Relaxed structures: Fm-3m Cu(100) on R3c LiNbO3(11-20)

13 cells of Cu(100) on 2 of LiNbO3(11-20), with [013] along [1-10-1]; the film is strained by +1.8% and −3.3% in the plane and +1.3% along its normal. The learned potential PET-MAD placed the film on the substrate, for up to three pairs of terminations. DFT then relaxed up to 6 Å on each side of the interface, with the rest of the substrate held and the rest of the film rigid, and the same atoms of each slab alone.

The interface (Cu91Li32Nb32O96), relaxed in r2SCAN+rVV10:
251
Lattice="5.4703 0 0 1.3848 14.9107 0 0 0 46.08" pbc="T T F"
O 4.745 6.531 7.007
O 5.437 13.986 7.007
O 2.468 2.186 7.133
O 3.16 9.641 7.133
O 0.582 4.113 7.24
O 1.274 11.568 7.24
Li 2.831 0.301 7.749
Li 3.523 7.756 7.749
Li 3.527 3.794 7.775
Li 4.219 11.249 7.775
Nb 0.654 5.929 7.92
Nb 1.347 13.384 7.92
Nb 0.922 2.321 8.048
Nb 1.615 9.777 8.048
O 0.73 0.363 8.078
O 1.423 7.818 8.078
O 2.706 5.439 8.769
O 3.398 12.894 8.769
O 4.518 2.683 8.98
O 5.21 10.139 8.98
O 5.454 5.618 9.618
O 6.146 13.073 9.618
O 1.706 2.798 9.673
O 2.398 10.253 9.673
O 3.28 0.341 9.804
O 3.972 7.796 9.804
Nb 3.5 5.818 10.407
Nb 4.193 13.274 10.407
Nb 3.397 2.083 10.486
Nb 4.089 9.538 10.486
Li 5.729 3.826 10.566
Li 6.033 7.361 10.64
Li 6.422 11.281 10.566
Li 6.725 14.816 10.64
O 3.704 4.102 11.148
O 4.396 11.557 11.148
O 5.143 1.732 11.416
O 5.835 9.187 11.416
O 2.115 6.504 11.456
O 2.808 13.96 11.456
O 2.432 1.812 12.14
O 4.901 6.463 12.064
O 3.125 9.267 12.14
O 5.594 13.918 12.064
O 0.981 4.075 12.394
O 1.674 11.53 12.394
Li 2.739 0.002 13.058
Nb 0.548 2.104 13.058
Li 3.085 3.73 13.058
Nb 0.894 5.832 13.058
Li 3.431 7.458 13.058
Nb 1.24 9.559 13.058
Li 3.777 11.185 13.058
Nb 1.587 13.287 13.058
O 0.635 0.347 13.721
O 1.327 7.802 13.721
O 4.56 2.759 14.048
O 2.791 5.518 13.96
O 5.252 10.214 14.048
O 3.483 12.974 13.96
O 1.825 2.759 14.624
O 2.517 10.214 14.624
O 5.526 5.518 14.711
O 6.219 12.974 14.711
O 3.37 0.347 14.95
O 4.063 7.802 14.95
Li 0.004 0.002 15.614
Nb 3.283 2.104 15.614
Li 0.35 3.73 15.614
Nb 3.63 5.832 15.614
Li 0.696 7.458 15.614
Nb 3.976 9.559 15.614
Li 1.042 11.185 15.614
Nb 4.322 13.287 15.614
O 3.716 4.075 16.277
O 4.409 11.53 16.277
O 5.18 1.791 16.517
O 5.872 9.246 16.517
O 2.171 6.486 16.604
O 2.863 13.941 16.604
O 4.906 6.486 17.18
O 5.598 13.941 17.18
O 2.445 1.791 17.267
O 3.137 9.246 17.267
O 0.981 4.075 17.507
O 1.674 11.53 17.507
Li 2.739 0.002 18.17
Nb 0.548 2.104 18.17
Li 3.085 3.73 18.17
Nb 0.894 5.832 18.17
Li 3.431 7.458 18.17
Nb 1.24 9.559 18.17
Li 3.777 11.185 18.17
Nb 1.587 13.287 18.17
O 0.635 0.347 18.834
O 1.327 7.802 18.834
O 2.791 5.518 19.073
O 3.483 12.974 19.073
O 4.56 2.759 19.16
O 5.252 10.214 19.16
O 1.825 2.759 19.736
O 2.517 10.214 19.736
O 5.526 5.518 19.824
O 6.219 12.974 19.824
O 3.37 0.347 20.063
O 4.063 7.802 20.063
Li 0.004 0.002 20.726
Nb 3.283 2.104 20.726
Li 0.35 3.73 20.726
Nb 3.63 5.832 20.726
Li 0.696 7.458 20.726
Nb 3.976 9.559 20.726
Li 1.042 11.185 20.726
Nb 4.322 13.287 20.726
O 3.716 4.075 21.39
O 4.409 11.53 21.39
O 5.182 1.794 21.641
O 2.162 6.484 21.728
O 5.853 9.249 21.67
O 2.836 13.914 21.694
O 4.887 6.495 22.31
O 5.562 13.947 22.3
O 2.445 1.798 22.366
O 3.127 9.258 22.398
O 0.95 4.083 22.645
O 1.638 11.52 22.622
Li 2.717 0.07 23.247
Li 3.75 11.159 23.222
Nb 0.556 2.106 23.321
Li 3.062 3.623 23.326
Nb 0.877 5.834 23.286
Li 3.401 7.457 23.271
Nb 1.287 9.571 23.306
Nb 1.556 13.299 23.268
O 0.664 0.296 23.905
O 1.338 7.806 23.954
O 2.791 5.468 24.145
O 3.469 12.876 24.087
O 4.551 2.729 24.258
O 5.202 10.238 24.278
O 1.86 2.666 24.865
O 2.443 10.193 24.93
O 5.571 5.598 25.006
O 6.252 12.997 24.974
O 3.337 0.278 25.173
O 4.004 7.774 25.242
Nb 4.273 13.319 25.686
Nb 3.628 5.795 25.757
Nb 4.109 9.579 25.78
Li 1.503 14.907 25.758
Li 0.356 3.506 25.85
Li 0.817 7.467 25.862
Li 1.05 11.203 25.86
Nb 3.374 2.033 25.989
O 3.83 4.021 26.443
O 5.147 1.68 26.552
O 4.479 11.603 26.559
O 2.872 13.913 26.727
O 2.246 6.442 26.816
O 5.686 9.214 26.788
Cu 4.988 0.97 28.364
Cu 1.846 2.086 28.394
Cu 3.969 3.327 28.44
Cu 1.954 7.784 28.443
Cu 0.943 10.044 28.425
Cu 3.108 11.11 28.362
Cu 5.281 12.346 28.379
Cu 1.946 13.484 28.387
Cu 4.203 14.699 28.35
Cu 4.173 8.863 28.468
Cu 0.764 4.344 28.613
Cu 2.938 5.544 28.573
Cu 5.176 6.576 28.59
Cu 1.46 11.79 30.143
Cu 5.835 14.09 30.123
Cu 1.183 0.329 30.17
Cu 3.414 1.463 30.195
Cu 5.622 2.594 30.222
Cu 2.525 9.504 30.2
Cu 4.737 10.657 30.219
Cu 3.642 12.932 30.17
Cu 2.385 3.757 30.283
Cu 4.57 4.902 30.297
Cu 1.34 6.084 30.327
Cu 3.551 7.24 30.294
Cu 5.79 8.359 30.265
Cu 5.046 0.871 32.014
Cu 1.792 2.024 32.022
Cu 4.007 3.161 32.046
Cu 4.135 8.957 32.036
Cu 6.357 10.101 32.021
Cu 3.078 11.238 32.01
Cu 5.291 12.383 32.005
Cu 2.013 13.512 31.994
Cu 4.223 14.649 31.991
Cu 0.746 4.324 32.05
Cu 2.966 5.488 32.068
Cu 5.171 6.642 32.067
Cu 1.923 7.806 32.063
Cu 1.221 0.326 33.823
Cu 3.432 1.473 33.823
Cu 5.642 2.62 33.823
Cu 2.382 3.767 33.823
Cu 4.593 4.914 33.823
Cu 1.333 6.061 33.823
Cu 3.543 7.208 33.823
Cu 5.754 8.355 33.823
Cu 2.494 9.502 33.823
Cu 4.705 10.649 33.823
Cu 1.445 11.796 33.823
Cu 3.655 12.943 33.823
Cu 5.866 14.09 33.823
Cu 5.061 0.901 35.601
Cu 1.801 2.048 35.601
Cu 4.012 3.195 35.601
Cu 0.752 4.342 35.601
Cu 2.962 5.489 35.601
Cu 5.173 6.636 35.601
Cu 1.913 7.783 35.601
Cu 4.123 8.93 35.601
Cu 6.334 10.077 35.601
Cu 3.074 11.224 35.601
Cu 5.285 12.371 35.601
Cu 2.025 13.518 35.601
Cu 4.235 14.665 35.601
Cu 1.219 0.325 37.399
Cu 3.429 1.472 37.399
Cu 5.64 2.619 37.399
Cu 2.38 3.765 37.399
Cu 4.59 4.912 37.399
Cu 1.33 6.059 37.399
Cu 3.541 7.206 37.399
Cu 5.751 8.353 37.399
Cu 2.491 9.5 37.399
Cu 4.702 10.647 37.399
Cu 1.442 11.794 37.399
Cu 3.653 12.941 37.399
Cu 5.863 14.088 37.399
Cu 5.058 0.898 39.14
Cu 1.798 2.045 39.14
Cu 4.009 3.192 39.14
Cu 0.749 4.339 39.14
Cu 2.959 5.486 39.14
Cu 5.17 6.633 39.14
Cu 1.91 7.78 39.14
Cu 4.12 8.927 39.14
Cu 6.331 10.074 39.14
Cu 3.071 11.221 39.14
Cu 5.282 12.368 39.14
Cu 2.022 13.515 39.14
Cu 4.232 14.662 39.14

The strained slab of Fm-3m Cu(100) alone (Cu91), relaxed in r2SCAN+rVV10:
91
Lattice="5.4703 0 0 1.3848 14.9107 0 0 0 24" pbc="T T F"
Cu 5.043 0.888 6.685
Cu 1.783 2.035 6.685
Cu 3.993 3.182 6.685
Cu 0.733 4.329 6.685
Cu 2.944 5.476 6.685
Cu 5.154 6.623 6.685
Cu 1.895 7.77 6.685
Cu 4.105 8.917 6.685
Cu 6.316 10.064 6.685
Cu 3.056 11.211 6.685
Cu 5.266 12.358 6.685
Cu 2.006 13.505 6.685
Cu 4.217 14.652 6.685
Cu 1.204 0.315 8.425
Cu 3.414 1.462 8.425
Cu 5.624 2.609 8.425
Cu 2.365 3.756 8.425
Cu 4.575 4.903 8.425
Cu 1.315 6.05 8.425
Cu 3.526 7.197 8.425
Cu 5.736 8.344 8.425
Cu 2.476 9.491 8.425
Cu 4.687 10.638 8.425
Cu 1.427 11.784 8.425
Cu 3.638 12.932 8.425
Cu 5.848 14.079 8.425
Cu 5.044 0.888 10.221
Cu 1.785 2.035 10.221
Cu 3.995 3.182 10.221
Cu 0.735 4.329 10.221
Cu 2.946 5.476 10.221
Cu 5.156 6.623 10.221
Cu 1.896 7.77 10.221
Cu 4.107 8.917 10.221
Cu 6.317 10.064 10.221
Cu 3.058 11.211 10.221
Cu 5.268 12.358 10.221
Cu 2.008 13.505 10.221
Cu 4.219 14.652 10.221
Cu 1.205 0.315 11.998
Cu 3.416 1.462 11.998
Cu 5.626 2.609 11.998
Cu 2.366 3.756 11.998
Cu 4.577 4.903 11.998
Cu 1.317 6.05 11.998
Cu 3.528 7.197 11.998
Cu 5.738 8.344 11.998
Cu 2.478 9.491 11.998
Cu 4.689 10.638 11.998
Cu 1.429 11.785 11.998
Cu 3.639 12.932 11.998
Cu 5.85 14.079 11.998
Cu 5.045 0.89 13.776
Cu 1.785 2.037 13.776
Cu 3.996 3.184 13.776
Cu 0.736 4.331 13.776
Cu 2.947 5.478 13.776
Cu 5.157 6.625 13.776
Cu 1.897 7.772 13.776
Cu 4.108 8.919 13.776
Cu 6.318 10.066 13.776
Cu 3.058 11.213 13.776
Cu 5.269 12.36 13.776
Cu 2.009 13.507 13.776
Cu 4.22 14.654 13.776
Cu 1.203 0.313 15.574
Cu 3.413 1.46 15.574
Cu 5.624 2.607 15.574
Cu 2.364 3.754 15.574
Cu 4.574 4.901 15.574
Cu 1.315 6.048 15.574
Cu 3.525 7.195 15.574
Cu 5.736 8.342 15.574
Cu 2.476 9.489 15.574
Cu 4.686 10.636 15.574
Cu 1.426 11.783 15.574
Cu 3.637 12.93 15.574
Cu 5.847 14.077 15.574
Cu 5.042 0.887 17.315
Cu 1.782 2.034 17.315
Cu 3.993 3.181 17.315
Cu 0.733 4.328 17.315
Cu 2.944 5.475 17.315
Cu 5.154 6.622 17.315
Cu 1.894 7.769 17.315
Cu 4.105 8.916 17.315
Cu 6.315 10.063 17.315
Cu 3.055 11.21 17.315
Cu 5.266 12.357 17.315
Cu 2.006 13.504 17.315
Cu 4.216 14.651 17.315

The interface (Cu91Li32Nb32O96), relaxed in r2SCAN+rVV10:
251
Lattice="5.4703 0 0 1.3848 14.9107 0 0 0 46.08" pbc="T T F"
O 4.634 2.167 6.583
O 5.327 9.623 6.583
O 4.815 6.324 7.24
O 5.507 13.779 7.24
O 1.183 4.056 7.469
O 1.875 11.512 7.469
Nb 0.298 2.277 7.877
Nb 0.99 9.732 7.877
O 0.869 0.359 8.073
Nb 0.796 5.881 8.118
O 1.561 7.814 8.073
Nb 1.488 13.336 8.118
Li 3.474 7.313 8.209
Li 4.167 14.768 8.209
Li 2.99 3.81 8.329
Li 3.682 11.265 8.329
O 2.825 5.597 9.059
O 3.518 13.052 9.059
O 4.559 2.819 9.19
O 5.252 10.274 9.19
O 1.863 2.665 9.647
O 2.556 10.12 9.647
O 5.57 5.579 9.812
O 6.263 13.034 9.812
O 3.444 0.346 10.036
O 4.136 7.801 10.036
Nb 3.254 2.105 10.71
Li 0.363 3.649 10.66
Nb 3.614 5.847 10.723
Nb 3.946 9.561 10.71
Li 1.055 11.105 10.66
Nb 4.306 13.303 10.723
Li 6.062 7.437 10.871
Li 6.754 14.893 10.871
O 3.695 4.085 11.363
O 4.387 11.541 11.363
O 5.201 1.8 11.62
O 5.894 9.256 11.62
O 2.165 6.519 11.707
O 2.857 13.975 11.707
O 4.912 6.498 12.285
O 5.604 13.953 12.285
O 2.447 1.79 12.371
O 3.14 9.246 12.371
O 0.981 4.075 12.614
O 1.674 11.53 12.614
Li 2.739 0.002 13.277
Nb 0.548 2.104 13.277
Li 3.085 3.73 13.277
Nb 0.894 5.832 13.277
Li 3.431 7.458 13.277
Nb 1.24 9.559 13.277
Li 3.777 11.185 13.277
Nb 1.587 13.287 13.277
O 0.635 0.347 13.941
O 1.327 7.802 13.941
O 2.791 5.518 14.18
O 3.483 12.974 14.18
O 4.56 2.759 14.267
O 5.252 10.214 14.267
O 1.825 2.759 14.843
O 2.517 10.214 14.843
O 5.526 5.518 14.931
O 6.219 12.974 14.931
O 3.37 0.347 15.17
O 4.063 7.802 15.17
Li 0.004 0.002 15.833
Nb 3.283 2.104 15.833
Li 0.35 3.73 15.833
Nb 3.63 5.832 15.833
Li 0.696 7.458 15.833
Nb 3.976 9.559 15.833
Li 1.042 11.185 15.833
Nb 4.322 13.287 15.833
O 3.716 4.075 16.497
O 4.409 11.53 16.497
O 5.18 1.791 16.736
O 5.872 9.246 16.736
O 2.171 6.486 16.823
O 2.863 13.941 16.823
O 4.906 6.486 17.4
O 5.598 13.941 17.4
O 2.445 1.791 17.487
O 3.137 9.246 17.487
O 0.981 4.075 17.726
O 1.674 11.53 17.726
Li 2.739 0.002 18.39
Nb 0.548 2.104 18.39
Li 3.085 3.73 18.39
Nb 0.894 5.832 18.39
Li 3.431 7.458 18.39
Nb 1.24 9.559 18.39
Li 3.777 11.185 18.39
Nb 1.587 13.287 18.39
O 0.635 0.347 19.053
O 1.327 7.802 19.053
O 2.791 5.518 19.292
O 3.483 12.974 19.292
O 4.56 2.759 19.38
O 5.252 10.214 19.38
O 1.825 2.759 19.956
O 5.526 5.518 20.043
O 2.517 10.214 19.956
O 6.219 12.974 20.043
O 3.37 0.347 20.282
O 4.063 7.802 20.282
Li 0.004 0.002 20.946
Nb 3.283 2.104 20.946
Li 0.35 3.73 20.946
Nb 3.63 5.832 20.946
Li 0.696 7.458 20.946
Nb 3.976 9.559 20.946
Li 1.042 11.185 20.946
Nb 4.322 13.287 20.946
O 3.716 4.075 21.61
O 4.409 11.53 21.61
O 5.876 9.269 21.838
O 5.155 1.798 21.916
O 2.154 6.473 21.931
O 2.877 13.947 21.952
O 4.889 6.524 22.521
O 2.432 1.798 22.582
O 3.138 9.213 22.569
O 5.606 13.951 22.56
O 1.649 11.565 22.815
O 0.872 4.094 22.857
Li 2.707 0.037 23.413
Li 3.324 7.422 23.364
Nb 0.862 5.835 23.515
Nb 1.23 9.57 23.503
Li 3.823 11.108 23.502
Nb 1.619 13.303 23.501
Nb 0.529 2.112 23.594
Li 3.111 3.667 23.613
O 0.763 0.324 24.195
O 1.364 7.815 24.167
O 2.804 5.603 24.372
O 3.608 12.97 24.397
O 5.273 10.088 24.569
O 4.566 2.574 24.713
O 2.61 10.319 24.864
O 1.832 2.921 24.957
O 5.469 5.596 25.188
O 6.411 12.955 25.236
O 3.643 0.246 25.836
Li 5.694 3.761 25.951
Li 6.122 7.418 25.961
O 4.25 7.917 25.973
Li 1.195 11.129 26.046
Nb 4.476 13.254 26
Nb 3.505 5.907 26.089
Li 1.699 14.866 26.142
Nb 3.8 9.742 26.212
Nb 2.986 2.047 26.279
O 3.469 4.101 26.688
O 4.806 11.392 26.726
O 1.427 1.369 26.93
O 2.043 6.619 26.879
O 2.217 9.802 27.245
O 3.067 13.465 27.161
Cu 1.844 1.222 28.843
Cu 3.091 4.481 28.759
Cu 2.014 6.845 28.806
Cu 0.92 9.195 28.782
Cu 5.328 11.522 28.769
Cu 2.061 12.701 28.802
Cu 5.069 0.035 28.938
Cu 4.117 2.245 28.851
Cu 0.782 3.495 28.937
Cu 5.231 5.741 28.86
Cu 4.279 8.002 28.857
Cu 3.187 10.285 28.907
Cu 4.312 13.825 28.877
Cu 2.466 2.89 30.64
Cu 1.443 5.168 30.604
Cu 3.617 6.313 30.601
Cu 5.876 7.463 30.607
Cu 2.568 8.592 30.622
Cu 4.812 9.762 30.591
Cu 1.509 10.937 30.582
Cu 3.708 12.054 30.609
Cu 5.927 13.184 30.598
Cu 3.46 0.6 30.66
Cu 0.248 1.734 30.665
Cu 4.653 4.032 30.653
Cu 2.67 14.369 30.652
Cu 5.122 0.005 32.434
Cu 4.089 2.308 32.438
Cu 0.829 3.469 32.439
Cu 3.042 4.611 32.44
Cu 5.259 5.76 32.414
Cu 1.998 6.896 32.433
Cu 4.215 8.041 32.411
Cu 0.944 9.202 32.421
Cu 3.152 10.329 32.405
Cu 5.359 11.479 32.426
Cu 2.093 12.632 32.429
Cu 4.31 13.76 32.426
Cu 1.875 1.169 32.454
Cu 3.509 0.589 34.221
Cu 0.249 1.736 34.221
Cu 2.459 2.883 34.221
Cu 4.67 4.03 34.221
Cu 1.41 5.177 34.221
Cu 3.621 6.324 34.221
Cu 5.831 7.471 34.221
Cu 2.571 8.618 34.221
Cu 4.782 9.765 34.221
Cu 1.522 10.912 34.221
Cu 3.732 12.059 34.221
Cu 5.943 13.206 34.221
Cu 2.683 14.353 34.221
Cu 5.138 0.017 35.999
Cu 1.879 1.164 35.999
Cu 4.089 2.311 35.999
Cu 0.829 3.458 35.999
Cu 3.04 4.605 35.999
Cu 5.25 5.752 35.999
Cu 1.99 6.899 35.999
Cu 4.201 8.046 35.999
Cu 0.941 9.193 35.999
Cu 3.151 10.34 35.999
Cu 5.362 11.487 35.999
Cu 2.102 12.634 35.999
Cu 4.313 13.781 35.999
Cu 3.506 0.587 37.797
Cu 0.246 1.734 37.797
Cu 2.457 2.881 37.797
Cu 4.667 4.028 37.797
Cu 1.408 5.175 37.797
Cu 3.618 6.322 37.797
Cu 5.829 7.469 37.797
Cu 2.569 8.616 37.797
Cu 4.779 9.763 37.797
Cu 1.519 10.91 37.797
Cu 3.73 12.057 37.797
Cu 5.94 13.204 37.797
Cu 2.681 14.351 37.797
Cu 5.135 0.014 39.538
Cu 1.875 1.161 39.538
Cu 4.086 2.308 39.538
Cu 0.826 3.455 39.538
Cu 3.037 4.602 39.538
Cu 5.247 5.749 39.538
Cu 1.987 6.896 39.538
Cu 4.198 8.043 39.538
Cu 0.938 9.19 39.538
Cu 3.148 10.337 39.538
Cu 5.359 11.484 39.538
Cu 2.099 12.631 39.538
Cu 4.31 13.778 39.538
